Relaxed structures from a DFT study of an O vacancy near the interface of amorphous Al2O3 on amorphous In3GaZn2O8

They can include metastable forms and reference structures, such as a clean host or a free molecule. Learned potentials proposed many of the starting structures, and made any amorphous part.

A periodic cell (Al104Ga20In60O315Zn40), relaxed in HSE06:
539
Lattice="11 11 0 -11 11 0 0 0 26.1985" pbc="T T T"
O -3.458 9.459 0.227
O 7.542 9.464 0.245
O 0.337 10.053 0.191
In -2.661 14.516 0.324
O 0.321 21.118 0.335
In -2.758 3.512 0.424
O -5.477 7.189 0.579
O 5.565 7.17 0.621
Zn -7.513 11.364 0.645
In 2.611 14.744 0.64
In 2.622 3.803 0.664
Zn -4.087 11.205 0.814
Zn 6.913 11.214 0.799
Zn 3.609 11.346 0.769
O -1.734 5.153 1.027
Ga -5.241 5.322 1.029
O -1.701 16.176 1.033
In 3.5 7.468 1.111
O 1.334 7.713 1.139
In -1.605 9.087 1.057
O 6.049 14.163 1.116
Ga -5.223 16.277 1.062
In 3.458 18.472 1.056
O 1.308 18.73 1.128
O -4.956 14.189 1.16
In -1.647 20.092 1.157
In 0.12 6.02 1.413
O 3.897 16.216 1.405
In 0.152 16.993 1.443
O 3.903 5.245 1.459
Zn 0.087 13.434 1.58
O -1.801 2.262 1.743
Zn 0.06 2.505 1.701
O -7.74 9.711 1.692
O 3.286 9.679 1.743
O -1.781 13.271 1.698
Zn 1.347 9.713 1.941
O -7.721 13.02 1.868
O 3.326 13.042 1.914
Zn -9.652 9.661 2.026
O 1.085 4.049 2.279
O 1.083 14.977 2.279
O -1.503 7.488 2.389
O -5.138 11.094 2.441
O 5.866 11.131 2.439
O -1.548 18.484 2.443
O 0.887 11.805 2.549
O -2.128 10.494 2.558
O 8.856 10.517 2.621
O -10.137 11.84 2.596
O -4.444 5.68 2.728
Zn -2.501 5.729 2.727
Zn -2.518 16.702 2.715
In -5.64 13.098 2.751
In 5.383 13.135 2.771
O -4.454 16.671 2.774
O -7.099 7.293 3.105
O 3.941 7.29 3.168
Zn 4.165 5.172 3.446
Zn 4.126 16.177 3.405
In -6.711 9.467 3.522
Ga -0.656 11.102 3.466
Ga 10.345 11.111 3.513
Ga 2.364 12.545 3.469
Ga -8.63 12.553 3.475
Zn -2.125 13.707 3.523
Zn -2.117 2.711 3.58
O 0.601 6.525 3.627
O 0.267 9.455 3.632
In 4.278 9.455 3.584
O 0.585 17.504 3.612
O 0.248 20.453 3.658
O -3.83 12.941 3.939
O -1.53 4.497 4.032
O 7.169 12.96 3.967
O -1.55 15.486 4.03
Ga -0.775 7.749 4.108
Ga -0.798 18.717 4.142
O -4.855 8.923 4.182
O 6.151 8.939 4.209
In -3.727 10.692 4.159
In 7.268 10.705 4.187
O -6.265 14.47 4.155
O 4.76 14.52 4.167
In 0.682 4.468 4.327
Zn 2.349 7.111 4.311
O 3.53 11.35 4.292
O -7.454 11.355 4.266
In 0.657 15.428 4.315
Zn 2.336 18.109 4.29
In -4.546 6.903 4.575
In 6.446 6.911 4.597
O -0.958 12.471 4.6
O -0.964 1.474 4.652
O 2.684 16.271 4.823
O 1.781 2.593 4.886
O 2.708 5.277 4.856
O 1.783 13.58 4.88
O -2.439 7.145 4.982
O -2.454 18.133 5.035
O -8.045 8.714 5.206
O 2.954 8.713 5.249
Zn 1.193 9.499 5.39
Zn 1.194 20.483 5.404
O -2.185 10.169 5.598
O 8.81 10.165 5.644
In -4.695 13.875 5.598
In 6.316 13.891 5.626
O -4.117 5.002 5.673
O -4.151 15.988 5.681
O -0.156 8.113 5.898
O -0.155 19.095 5.902
Zn -6.672 11.506 6.035
O -4.656 11.492 5.988
O 6.351 11.5 6.014
In -2.018 4.97 6.067
Zn 4.332 11.511 6.051
In -2.041 15.971 6.061
O -5.836 6.926 6.237
In 3.117 14.894 6.223
In 3.104 3.892 6.258
O 0.135 4.867 6.299
O 5.184 6.952 6.287
O 0.118 15.858 6.284
Zn 1.15 1.606 6.526
In -1.842 12.047 6.473
In 9.154 12.037 6.522
Zn 1.168 12.593 6.519
O -6.49 13.394 6.608
O 4.518 13.4 6.602
O -2.894 13.939 6.741
O -2.887 2.949 6.767
In -2.115 8.403 6.826
O -9.847 10.667 6.879
O 1.159 10.661 6.882
In -2.115 19.399 6.871
Zn 0.381 6.589 7.072
In -7.103 8.249 7.095
In 3.898 8.262 7.136
Zn 0.374 17.57 7.072
Zn -5.132 5.476 7.299
Zn -5.145 16.463 7.317
O -0.41 2.063 7.499
O -0.403 13.047 7.472
O -1.649 6.413 7.639
O -6.678 10.275 7.586
O 4.321 10.297 7.615
O 2.128 13.823 7.746
O -1.652 17.397 7.65
O 2.119 2.817 7.777
O 1.796 18.76 7.849
O 1.783 7.765 7.879
O -3.822 8.727 7.949
O 7.177 8.747 8.004
In -4.554 10.747 7.989
In 6.447 10.759 8.019
O 4.16 4.707 8.086
O 4.174 15.713 8.061
Ga 0.927 9.47 8.231
Ga 0.932 20.462 8.222
O -2.636 11.55 8.388
O 8.364 11.564 8.442
In -6.995 13.506 8.702
In 4.004 13.53 8.694
O -0.822 9.143 8.807
In -3.228 13.761 8.84
O -0.814 20.107 8.768
O -4.176 4.832 8.911
O -5.047 12.699 8.93
O 5.958 12.721 8.931
In 7.779 13.786 8.868
O -4.19 15.8 8.922
In 0.355 2.996 9.134
In 0.358 13.995 9.102
O -6.611 7.998 9.19
O 4.365 8.031 9.234
Zn -2.359 5.595 9.254
Zn -2.382 16.578 9.256
O -1.576 14.822 9.705
O -1.572 3.844 9.751
Zn 2.251 7.506 9.831
In -4.446 8.123 9.842
O -9.17 9.62 9.834
O 1.823 9.644 9.842
In -7.029 10.064 9.835
Zn 2.249 18.502 9.802
In 6.54 8.149 9.896
In 3.953 10.099 9.86
In 4.788 5.201 10.05
O -7.708 12.013 9.957
O 3.279 12.063 9.986
In 4.791 16.22 10.024
O -4.918 10.146 10.159
O 6.064 10.182 10.199
In -1.741 11.077 10.185
In 9.247 11.114 10.245
O -0.107 1.284 10.342
O -0.125 12.293 10.323
Ga -0.875 19.049 10.328
O 1.749 3.779 10.433
O -2.512 7.196 10.415
Ga -0.866 8.063 10.36
O 1.791 14.762 10.374
O -2.521 18.188 10.408
O 0.499 17.907 10.62
O 0.5 6.918 10.659
Zn -9.449 11.427 10.659
Zn 1.525 11.434 10.669
O -6.434 14.249 10.711
O 4.593 14.273 10.7
Zn -5.061 12.638 10.926
O -3.042 12.662 10.883
Zn 5.938 12.664 10.928
O 7.958 12.712 10.925
O 3.185 17.317 11.03
O 3.174 6.309 11.06
O -5.011 6.503 11.125
O 5.973 6.501 11.133
O -1.182 9.518 11.539
O -1.188 20.51 11.511
Ga -8.058 13.838 11.59
Ga 2.959 13.805 11.55
In 1.392 16.327 11.829
In -1.81 3 11.942
In 1.365 5.34 11.892
In -1.805 13.964 11.869
O -7.277 9.511 11.997
O 3.699 9.528 12.013
Zn -3.17 6.44 12.169
Zn -3.171 17.403 12.152
In -6.53 7.463 12.28
In 4.448 7.472 12.293
O 2.088 12.344 12.307
O -8.908 12.354 12.302
O -0.173 14.99 12.406
O -0.198 4.019 12.539
O -3.084 15.533 12.589
O -3.055 4.587 12.69
O -4.791 8.528 12.734
O 6.203 8.535 12.703
O -5.653 12.204 12.69
O 5.322 12.216 12.681
Zn -5.491 10.319 12.794
Zn 5.494 10.324 12.76
O 2.873 15.13 12.826
O 2.874 4.151 12.869
O -0.988 1.412 13.33
Ga -1.091 8.978 13.325
O -0.979 12.414 13.314
Ga -1.108 19.966 13.297
O -2.318 7.59 13.535
O -2.342 18.591 13.501
Ga 0.842 1.436 13.611
In -8.559 9.407 13.621
Ga 0.839 12.455 13.607
In 2.46 9.46 13.677
O 0.591 19.366 13.717
O 0.613 8.402 13.758
O 0.877 5.689 14.046
O 3.4 7.546 14.021
O 0.866 16.669 13.989
O 3.384 18.485 13.985
Al -0.068 15.221 14.129
Ga -5.095 13.025 14.208
Ga 5.869 13.001 14.216
O -5.329 14.866 14.243
Al -3.611 4.199 14.303
Al -0.011 4.217 14.273
O 5.604 14.849 14.254
Al -3.49 15.211 14.277
Zn 3.842 4.449 14.407
Zn 3.775 15.466 14.392
O -9.671 10.914 14.522
O -3.293 13.411 14.459
O 7.679 13.422 14.459
In -3.893 8.522 14.605
In 7.091 8.516 14.589
O 1.357 10.978 14.582
O -4.636 10.469 14.685
O 6.287 10.453 14.664
O 0.916 13.901 14.744
O 0.945 2.838 14.783
O -1.588 9.948 14.843
O 9.402 9.943 14.811
Al 0.719 18.08 14.936
Al 0.743 7.112 14.976
O -1.587 15.508 14.974
In -1.858 12.097 15.222
In 9.145 12.099 15.232
O -1.485 4.433 15.273
O -3.737 5.662 15.38
O -3.745 16.697 15.35
O -7.941 9.353 15.678
O 3.061 9.398 15.746
Al -7.382 7.616 15.834
O -0.826 18.246 15.84
O 4.043 5.779 15.915
O -0.802 7.275 15.872
Al 3.63 7.64 15.869
O -5.391 7.67 15.937
O -5.729 12.574 15.938
O 5.204 12.567 15.938
O 4.023 16.766 15.915
Al -2.049 16.95 15.926
Al -2.065 6.021 15.993
O 5.61 7.685 15.959
O 1.922 6.911 16.234
Al -9.175 10.496 16.222
O 1.893 17.874 16.204
O 3.042 3.536 16.282
Al -1.244 8.977 16.32
Al 1.82 10.546 16.288
Al -4.839 11.067 16.306
Al 6.097 11.052 16.283
O 2.981 14.539 16.29
Al -1.251 19.955 16.276
Al -5.267 5.859 16.416
Al 5.76 5.858 16.406
Al 1.194 13.662 16.504
Al 1.286 2.65 16.56
O -2.93 8.438 16.623
O 8.06 8.5 16.613
Al 2.365 5.207 16.693
O 7.777 11.427 16.735
O -0.633 13.092 16.699
Al 2.347 16.202 16.719
O -0.588 2.047 16.784
O -3.16 11.407 16.81
O -8.892 12.107 16.806
O 0.668 4.379 16.909
O 0.277 9.741 16.948
O 2.023 12.169 16.907
O 0.284 20.688 16.901
Al -6.44 13.873 16.958
Al 4.514 13.88 16.964
O 0.627 15.325 17.078
Al -1.215 3.708 17.192
O -5.256 15.19 17.237
O 5.704 15.193 17.234
O -5.498 9.841 17.386
O 5.475 9.847 17.406
Al -4.479 8.27 17.496
Al 6.529 8.284 17.493
Al -1.229 14.587 17.457
O -2.116 16.161 17.508
O -2.142 5.26 17.588
O 8.024 13.93 17.73
O 3.832 7.748 17.886
O -7.152 7.75 17.861
O -2.964 13.898 17.877
O -4.425 6.425 17.974
O -4.376 17.42 17.969
Al -3.748 4.475 18.103
Al -3.73 15.481 18.13
O -8.399 10.23 18.177
O 2.573 10.287 18.223
Al -6.903 9.402 18.343
Al 4.055 9.405 18.344
Al 7.858 12.278 18.271
Al -3.092 12.239 18.366
O -6.798 13.023 18.438
O 2.519 5.301 18.451
O 4.18 13.067 18.47
O 2.525 16.323 18.467
O 1.44 2.615 18.592
Al -8.467 12.116 18.641
Al 0.836 20.61 18.633
Al 0.822 9.648 18.685
Al 2.526 12.165 18.73
O 1.408 13.599 18.857
O -0.798 3.588 19.004
Al 2.674 6.958 18.963
Al 2.708 17.979 18.96
Al 1.082 4.365 19.091
O 6.439 11.652 19.14
Al 1.095 15.398 19.125
Al -0.212 1.88 19.175
O 1.318 8.035 19.181
O 6.805 8.564 19.243
O -4.546 11.618 19.17
O 9.271 11.866 19.225
O -0.818 14.525 19.247
O 1.311 18.996 19.155
O -4.207 8.562 19.254
O -0.861 9.122 19.28
O -0.827 20.144 19.317
O -10.203 11.269 19.366
O -1.681 11.914 19.393
O 0.072 5.787 19.486
O 0.03 16.774 19.547
O 0.771 11.231 19.587
Al -0.123 12.88 19.585
Al -3.806 6.826 19.692
Al -3.802 17.835 19.7
O -3.531 4.764 19.859
Al -1.57 5.064 19.869
Al -0.35 7.468 19.917
O -3.5 15.792 19.885
Al -0.351 18.485 19.943
O -2.087 6.831 20.003
Al -5.958 12.563 19.958
Al 5.062 12.584 19.975
Al -1.585 16.079 20.038
O -6.488 9.413 20.139
O 4.49 9.38 20.133
O -2.09 17.852 20.054
Al 9.468 10.437 20.25
Al -4.646 10.033 20.3
Al 6.352 10.025 20.261
Al -1.53 10.379 20.276
O -7.694 11.905 20.376
O 3.334 11.918 20.41
O 3.38 6.743 20.566
O 3.441 17.815 20.553
O 0.16 2.015 20.896
O 1.807 4.19 20.899
O -5.076 6.425 20.888
O 5.901 6.425 20.867
O -5.115 13.893 20.928
O 1.856 15.345 20.917
O 7.957 10.244 21.048
O 5.907 13.858 20.989
O -3.043 10.228 21.074
Al -10.032 11.378 21.232
Al -6.185 7.815 21.286
Al 4.769 7.773 21.285
O 0.433 12.927 21.321
Al -4.927 15.686 21.343
Al 6.133 15.662 21.318
O -5.441 11.432 21.396
O 5.552 11.393 21.368
O -9.02 9.894 21.471
Al -7.296 10.499 21.499
Al 3.781 10.519 21.472
Al 0.942 11.204 21.482
O -1.187 4.659 21.574
Al 2.888 5.407 21.636
O 0.115 7.463 21.633
O 2.072 9.844 21.567
O 10.441 10.575 21.718
O -1.218 15.684 21.731
Al 2.942 16.545 21.663
O 0.106 18.537 21.662
O -0.602 10.421 21.75
O 6.115 8.816 21.931
Al 1.104 2.943 22
O -4.856 8.823 21.962
Al 1.386 14.13 22.1
O 4.348 4.577 22.229
O 4.343 15.593 22.232
Al 6.524 12.686 22.316
Al -4.575 12.786 22.265
Al 1.688 8.133 22.382
Al 1.66 19.279 22.355
Al 0.075 5.752 22.466
O -7.407 8.413 22.543
O 3.584 8.237 22.594
Al -3.452 9.548 22.643
Al 7.483 9.605 22.618
Al 0.125 16.831 22.568
O -9.57 12.28 22.734
O -2.868 13.204 22.715
O 8.179 13.329 22.698
O -3.838 4.879 22.834
O 1.829 6.258 22.765
O -3.838 15.832 22.832
O 1.895 17.425 22.774
Al -2.174 4.172 22.971
O 2.752 13.4 23.014
Al -2.264 14.949 22.951
O 0.586 3.981 23.297
O 3.959 10.918 23.294
O -7.058 10.999 23.265
O 0.708 15.127 23.331
Al -0.654 20.985 23.339
O -2.029 8.869 23.442
O 8.911 8.945 23.439
Al -0.55 9.962 23.43
O 6.986 11.087 23.526
O 0.988 11.401 23.46
Al 4.135 14.384 23.509
O -3.976 11.007 23.632
Al -6.932 14.396 23.582
O -1.235 5.863 23.721
O 5.586 13.386 23.689
O -5.367 13.456 23.72
Al -8.21 12.246 23.792
O 0.742 8.779 23.859
Al 2.624 11.85 23.89
O -0.981 17.067 23.888
O 0.76 20.054 23.86
O -6.038 6.512 24.024
O 5.018 6.441 24.105
Al -4.512 5.789 24.215
Al 4.124 7.888 24.215
Al -6.933 7.961 24.174
Al -2.654 12.221 24.224
Al -5.66 10.819 24.327
Al 5.396 10.801 24.33
Al 8.667 12.625 24.256
Al -4.445 16.747 24.25
Al -1.787 7.359 24.4
O 10.05 11.43 24.423
Al -1.775 18.451 24.441
O -1.641 3.378 24.613
O -1.214 11.259 24.559
O -1.662 14.53 24.584
O -3.494 7.136 24.811
O -5.694 9.127 24.815
O 5.36 9.099 24.802
O -3.459 18.129 24.825
Al 0.064 14.928 24.937
Al 0.105 3.821 24.964
O -8.771 11.545 25.316
Al 0.489 11.616 25.343
O 4.02 14.378 25.294
O 2.746 19.074 25.319
O 2.806 8.028 25.357
O -6.897 14.501 25.398
Al 0.493 0.617 25.565
O -4.429 4.655 25.578
Al 1.002 8.392 25.62
O 2.32 11.643 25.57
O 7.517 12.768 25.619
Al -5.292 13.605 25.615
Al 5.698 13.566 25.571
O -4.345 15.64 25.623
Al 0.969 19.502 25.628
O -3.54 12.75 25.664
O -0.766 7.753 25.776
Al -4.508 8.231 25.785
Al 6.517 8.206 25.808
O -5.869 11.784 25.812
O 5.197 11.755 25.822
O 0.393 13.347 25.806
O -0.791 18.952 25.793
O 0.437 2.338 25.944
O 1.038 4.937 25.954
O 1.065 15.938 25.994
